Relaxed structures from a DFT study of Ru(C2H4) adsorbed on Ru(10-15)

They can include metastable forms and reference structures, such as a clean host or a free molecule. Learned potentials proposed many of the starting structures, and made any amorphous part.

A slab (C2H4Ru81), relaxed in rev-vdW-DF2 with the first 40 atoms held:
87
Lattice="12.5651 0 0 -1.1695 10.7792 0 0 0 22.5" pbc="T T F"
Ru 6.883 0.747 6
Ru 6.591 3.442 6
Ru 6.299 6.136 6
Ru 6.006 8.831 6
Ru 0.308 0.034 6.134
Ru 0.016 2.728 6.134
Ru -0.276 5.423 6.134
Ru -0.569 8.118 6.134
Ru 4.544 1.856 6.804
Ru 4.252 4.551 6.804
Ru 3.96 7.246 6.804
Ru 3.667 9.941 6.804
Ru 10.535 1.143 6.937
Ru 10.242 3.838 6.937
Ru 9.95 6.533 6.937
Ru 9.657 9.227 6.937
Ru 2.498 0.271 7.607
Ru 2.205 2.966 7.607
Ru 1.913 5.661 7.607
Ru 1.621 8.355 7.607
Ru 8.196 2.252 7.741
Ru 7.903 4.947 7.741
Ru 7.611 7.642 7.741
Ru 7.318 10.337 7.741
Ru 0.159 1.381 8.411
Ru -0.134 4.075 8.411
Ru -0.426 6.77 8.411
Ru -0.718 9.465 8.411
Ru 6.149 0.667 8.544
Ru 5.857 3.362 8.544
Ru 5.564 6.057 8.544
Ru 5.272 8.752 8.544
Ru 10.385 2.49 9.214
Ru 10.092 5.185 9.214
Ru 9.8 7.88 9.214
Ru 9.508 10.574 9.214
Ru 3.81 1.777 9.348
Ru 3.518 4.471 9.348
Ru 3.225 7.166 9.348
Ru 2.933 9.861 9.348
Ru 8.346 0.906 10.007
Ru 8.044 3.589 10.004
Ru 7.754 6.295 10.019
Ru 7.457 9 10.005
Ru 1.771 0.192 10.118
Ru 1.479 2.886 10.117
Ru 1.178 5.581 10.126
Ru 0.885 8.274 10.124
Ru 5.998 2.011 10.804
Ru 5.714 4.712 10.791
Ru 5.418 7.403 10.791
Ru 5.122 10.104 10.801
Ru 11.964 1.298 10.947
Ru 11.685 3.994 10.945
Ru 11.405 6.691 10.934
Ru 11.1 9.384 10.945
Ru 3.928 0.427 11.645
Ru 3.637 3.118 11.642
Ru 3.337 5.817 11.648
Ru 3.044 8.51 11.649
Ru 9.624 2.402 11.735
Ru 9.348 5.021 11.73
Ru 9.038 7.881 11.729
Ru 8.745 10.497 11.736
Ru 1.569 1.534 12.327
Ru 1.306 4.209 12.329
Ru 1.015 6.926 12.325
Ru 0.718 9.639 12.33
Ru 7.549 0.821 12.474
Ru 7.254 3.511 12.48
Ru 6.668 8.908 12.478
Ru 6.944 6.207 12.552
Ru 11.912 2.652 13.091
Ru 11.533 5.359 13.11
Ru 11.242 8.018 13.112
Ru 11.034 10.743 13.091
Ru 5.312 1.936 13.237
Ru 5.023 4.638 13.231
Ru 4.729 7.33 13.234
Ru 4.433 10.027 13.234
Ru 9.261 6.456 13.778
C 11.002 6.642 15.145
H 11.732 5.802 15.272
H 11.534 7.619 15.277
C 9.707 6.499 15.805
H 9.475 5.541 16.283
H 9.274 7.38 16.29

A slab (C2H4Ru81), relaxed in rev-vdW-DF2 with the first 40 atoms held:
87
Lattice="12.5651 0 0 -1.1695 10.7792 0 0 0 22.5" pbc="T T F"
Ru 6.883 0.747 6
Ru 6.591 3.442 6
Ru 6.299 6.136 6
Ru 6.006 8.831 6
Ru 0.308 0.034 6.134
Ru 0.016 2.728 6.134
Ru -0.276 5.423 6.134
Ru -0.569 8.118 6.134
Ru 4.544 1.856 6.804
Ru 4.252 4.551 6.804
Ru 3.96 7.246 6.804
Ru 3.667 9.941 6.804
Ru 10.535 1.143 6.937
Ru 10.242 3.838 6.937
Ru 9.95 6.533 6.937
Ru 9.657 9.227 6.937
Ru 2.498 0.271 7.607
Ru 2.205 2.966 7.607
Ru 1.913 5.661 7.607
Ru 1.621 8.355 7.607
Ru 8.196 2.252 7.741
Ru 7.903 4.947 7.741
Ru 7.611 7.642 7.741
Ru 7.318 10.337 7.741
Ru 0.159 1.381 8.411
Ru -0.134 4.075 8.411
Ru -0.426 6.77 8.411
Ru -0.718 9.465 8.411
Ru 6.149 0.667 8.544
Ru 5.857 3.362 8.544
Ru 5.564 6.057 8.544
Ru 5.272 8.752 8.544
Ru 10.385 2.49 9.214
Ru 10.092 5.185 9.214
Ru 9.8 7.88 9.214
Ru 9.508 10.574 9.214
Ru 3.81 1.777 9.348
Ru 3.518 4.471 9.348
Ru 3.225 7.166 9.348
Ru 2.933 9.861 9.348
Ru 8.336 0.894 10.005
Ru 8.047 3.6 10.019
Ru 7.749 6.305 10.005
Ru 7.469 8.99 10.007
Ru 1.771 0.191 10.117
Ru 1.47 2.886 10.126
Ru 1.177 5.579 10.124
Ru 0.894 8.277 10.118
Ru 6.006 2.017 10.791
Ru 5.711 4.708 10.791
Ru 5.414 7.409 10.801
Ru 5.121 10.096 10.804
Ru 11.977 1.299 10.945
Ru 11.697 3.996 10.934
Ru 11.393 6.69 10.945
Ru 11.087 9.383 10.947
Ru 3.929 0.423 11.643
Ru 3.63 3.123 11.648
Ru 3.336 5.815 11.649
Ru 3.05 8.512 11.645
Ru 9.64 2.326 11.729
Ru 9.331 5.186 11.729
Ru 9.038 7.802 11.736
Ru 8.747 10.487 11.735
Ru 1.599 1.514 12.329
Ru 1.307 4.231 12.325
Ru 1.01 6.944 12.33
Ru 0.692 9.618 12.327
Ru 7.546 0.816 12.481
Ru 6.961 6.213 12.478
Ru 6.672 8.905 12.474
Ru 7.236 3.513 12.552
Ru 11.825 2.664 13.111
Ru 11.535 5.324 13.113
Ru 11.327 8.048 13.092
Ru 11.035 10.737 13.091
Ru 5.315 1.944 13.231
Ru 5.022 4.635 13.234
Ru 4.725 7.332 13.234
Ru 4.435 10.021 13.237
Ru 9.553 3.763 13.777
C 11.293 3.954 15.143
H 12.022 3.113 15.273
H 11.827 4.93 15.273
C 9.998 3.813 15.805
H 9.766 2.858 16.287
H 9.565 4.697 16.286

A slab (C2H4Ru81), relaxed in rev-vdW-DF2 with the first 40 atoms held:
87
Lattice="12.5651 0 0 -1.1695 10.7792 0 0 0 22.5" pbc="T T F"
Ru 6.883 0.747 6
Ru 6.591 3.442 6
Ru 6.299 6.136 6
Ru 6.006 8.831 6
Ru 0.308 0.034 6.134
Ru 0.016 2.728 6.134
Ru -0.276 5.423 6.134
Ru -0.569 8.118 6.134
Ru 4.544 1.856 6.804
Ru 4.252 4.551 6.804
Ru 3.96 7.246 6.804
Ru 3.667 9.941 6.804
Ru 10.535 1.143 6.937
Ru 10.242 3.838 6.937
Ru 9.95 6.533 6.937
Ru 9.657 9.227 6.937
Ru 2.498 0.271 7.607
Ru 2.205 2.966 7.607
Ru 1.913 5.661 7.607
Ru 1.621 8.355 7.607
Ru 8.196 2.252 7.741
Ru 7.903 4.947 7.741
Ru 7.611 7.642 7.741
Ru 7.318 10.337 7.741
Ru 0.159 1.381 8.411
Ru -0.134 4.075 8.411
Ru -0.426 6.77 8.411
Ru -0.718 9.465 8.411
Ru 6.149 0.667 8.544
Ru 5.857 3.362 8.544
Ru 5.564 6.057 8.544
Ru 5.272 8.752 8.544
Ru 10.385 2.49 9.214
Ru 10.092 5.185 9.214
Ru 9.8 7.88 9.214
Ru 9.508 10.574 9.214
Ru 3.81 1.777 9.348
Ru 3.518 4.471 9.348
Ru 3.225 7.166 9.348
Ru 2.933 9.861 9.348
Ru 8.35 0.906 10.006
Ru 8.046 3.597 10.001
Ru 7.759 6.296 9.992
Ru 7.461 8.992 10.001
Ru 1.77 0.193 10.115
Ru 1.476 2.886 10.113
Ru 1.178 5.582 10.126
Ru 0.886 8.274 10.122
Ru 5.994 2.013 10.8
Ru 5.721 4.711 10.796
Ru 5.429 7.406 10.796
Ru 5.118 10.101 10.799
Ru 11.965 1.298 10.942
Ru 11.68 3.994 10.936
Ru 11.393 6.689 10.938
Ru 11.095 9.383 10.935
Ru 3.323 5.816 11.639
Ru 3.929 0.425 11.652
Ru 9.623 2.417 11.736
Ru 3.631 3.115 11.652
Ru 3.043 8.512 11.656
Ru 8.748 10.482 11.736
Ru 9.349 5.04 11.761
Ru 9.042 7.862 11.762
Ru 1.568 1.534 12.327
Ru 1.306 4.207 12.33
Ru 0.986 6.922 12.336
Ru 0.716 9.642 12.33
Ru 7.549 0.821 12.469
Ru 7.264 3.474 12.467
Ru 6.671 8.945 12.466
Ru 6.93 6.206 12.584
Ru 11.897 2.664 13.088
Ru 11.547 5.359 13.107
Ru 11.254 8.022 13.106
Ru 11.023 10.728 13.089
Ru 5.312 1.925 13.233
Ru 4.99 4.616 13.238
Ru 4.693 7.343 13.237
Ru 4.43 10.039 13.231
Ru 9.27 6.454 13.788
C 6.299 6.128 14.633
H 5.838 5.16 15.025
H 5.653 6.976 15.034
C 7.709 6.266 15.172
H 8.036 5.372 15.734
H 7.847 7.185 15.771

A slab (C2H4Ru81), relaxed in rev-vdW-DF2 with the first 40 atoms held:
87
Lattice="12.5651 0 0 -1.1695 10.7792 0 0 0 22.5" pbc="T T F"
Ru 6.883 0.747 6
Ru 6.591 3.442 6
Ru 6.299 6.136 6
Ru 6.006 8.831 6
Ru 0.308 0.034 6.134
Ru 0.016 2.728 6.134
Ru -0.276 5.423 6.134
Ru -0.569 8.118 6.134
Ru 4.544 1.856 6.804
Ru 4.252 4.551 6.804
Ru 3.96 7.246 6.804
Ru 3.667 9.941 6.804
Ru 10.535 1.143 6.937
Ru 10.242 3.838 6.937
Ru 9.95 6.533 6.937
Ru 9.657 9.227 6.937
Ru 2.498 0.271 7.607
Ru 2.205 2.966 7.607
Ru 1.913 5.661 7.607
Ru 1.621 8.355 7.607
Ru 8.196 2.252 7.741
Ru 7.903 4.947 7.741
Ru 7.611 7.642 7.741
Ru 7.318 10.337 7.741
Ru 0.159 1.381 8.411
Ru -0.134 4.075 8.411
Ru -0.426 6.77 8.411
Ru -0.718 9.465 8.411
Ru 6.149 0.667 8.544
Ru 5.857 3.362 8.544
Ru 5.564 6.057 8.544
Ru 5.272 8.752 8.544
Ru 10.385 2.49 9.214
Ru 10.092 5.185 9.214
Ru 9.8 7.88 9.214
Ru 9.508 10.574 9.214
Ru 3.81 1.777 9.348
Ru 3.518 4.471 9.348
Ru 3.225 7.166 9.348
Ru 2.933 9.861 9.348
Ru 8.349 0.906 10.008
Ru 8.048 3.594 10.009
Ru 7.753 6.295 10.014
Ru 7.459 8.995 10.005
Ru 1.769 0.194 10.117
Ru 1.478 2.882 10.119
Ru 1.179 5.583 10.132
Ru 0.881 8.269 10.125
Ru 5.998 2.009 10.802
Ru 5.716 4.716 10.796
Ru 5.422 7.401 10.793
Ru 5.118 10.104 10.802
Ru 11.969 1.299 10.945
Ru 11.68 3.997 10.943
Ru 11.403 6.679 10.922
Ru 11.104 9.383 10.939
Ru 3.927 0.428 11.647
Ru 3.636 3.122 11.645
Ru 3.332 5.819 11.649
Ru 3.047 8.507 11.65
Ru 9.625 2.411 11.735
Ru 9.352 5.022 11.747
Ru 9.055 7.878 11.742
Ru 8.751 10.484 11.717
Ru 1.569 1.526 12.331
Ru 1.302 4.209 12.335
Ru 0.974 6.927 12.345
Ru 0.745 9.636 12.322
Ru 7.554 0.819 12.472
Ru 7.247 3.505 12.484
Ru 6.662 8.914 12.482
Ru 6.964 6.206 12.563
Ru 11.902 2.665 13.091
Ru 11.524 5.342 13.102
Ru 11.041 10.73 13.118
Ru 5.313 1.935 13.236
Ru 5.021 4.641 13.232
Ru 4.733 7.329 13.232
Ru 11.249 8.049 13.182
Ru 4.435 10.027 13.233
Ru 9.229 6.466 13.755
C 11.199 9.255 14.998
H 10.589 10.205 15.084
C 10.447 8.024 15.226
H 9.355 8.15 15.379
H -0.401 9.352 15.499
H 10.909 7.307 15.913

A slab (C2H4Ru81), relaxed in rev-vdW-DF2 with the first 40 atoms held:
87
Lattice="12.5651 0 0 -1.1695 10.7792 0 0 0 22.5" pbc="T T F"
Ru 6.883 0.747 6
Ru 6.591 3.442 6
Ru 6.299 6.136 6
Ru 6.006 8.831 6
Ru 0.308 0.034 6.134
Ru 0.016 2.728 6.134
Ru -0.276 5.423 6.134
Ru -0.569 8.118 6.134
Ru 4.544 1.856 6.804
Ru 4.252 4.551 6.804
Ru 3.96 7.246 6.804
Ru 3.667 9.941 6.804
Ru 10.535 1.143 6.937
Ru 10.242 3.838 6.937
Ru 9.95 6.533 6.937
Ru 9.657 9.227 6.937
Ru 2.498 0.271 7.607
Ru 2.205 2.966 7.607
Ru 1.913 5.661 7.607
Ru 1.621 8.355 7.607
Ru 8.196 2.252 7.741
Ru 7.903 4.947 7.741
Ru 7.611 7.642 7.741
Ru 7.318 10.337 7.741
Ru 0.159 1.381 8.411
Ru -0.134 4.075 8.411
Ru -0.426 6.77 8.411
Ru -0.718 9.465 8.411
Ru 6.149 0.667 8.544
Ru 5.857 3.362 8.544
Ru 5.564 6.057 8.544
Ru 5.272 8.752 8.544
Ru 10.385 2.49 9.214
Ru 10.092 5.185 9.214
Ru 9.8 7.88 9.214
Ru 9.508 10.574 9.214
Ru 3.81 1.777 9.348
Ru 3.518 4.471 9.348
Ru 3.225 7.166 9.348
Ru 2.933 9.861 9.348
Ru 8.339 0.902 10.007
Ru 8.047 3.602 10.015
Ru 7.754 6.301 10.011
Ru 7.471 8.991 10.009
Ru 1.773 0.191 10.114
Ru 1.467 2.89 10.124
Ru 1.177 5.579 10.131
Ru 0.892 8.281 10.119
Ru 6.006 2.021 10.793
Ru 5.713 4.707 10.794
Ru 5.412 7.412 10.803
Ru 5.121 10.095 10.804
Ru 11.979 1.285 10.93
Ru 11.693 3.998 10.938
Ru 11.39 6.688 10.944
Ru 11.086 9.382 10.949
Ru 3.932 0.423 11.644
Ru 3.628 3.125 11.649
Ru 3.052 8.509 11.645
Ru 9.659 2.339 11.734
Ru 9.336 5.192 11.749
Ru 3.335 5.812 11.651
Ru 9.042 7.797 11.737
Ru 8.754 10.505 11.713
Ru 1.611 1.523 12.323
Ru 1.269 4.221 12.344
Ru 1.007 6.948 12.337
Ru 0.691 9.627 12.332
Ru 7.54 0.815 12.483
Ru 6.955 6.219 12.482
Ru 6.675 8.909 12.474
Ru 7.252 3.52 12.562
Ru 11.513 5.342 13.104
Ru 11.329 8.041 13.093
Ru 11.063 10.767 13.135
Ru 5.319 1.946 13.232
Ru 11.837 2.643 13.16
Ru 5.022 4.633 13.234
Ru 4.725 7.333 13.234
Ru 4.439 10.022 13.236
Ru 9.528 3.731 13.76
H 10.656 0.538 14.991
C 11.521 1.22 14.967
C 11.178 2.635 15.189
H 12.387 0.866 15.545
H 10.111 2.808 15.53
H 11.856 3.223 15.816
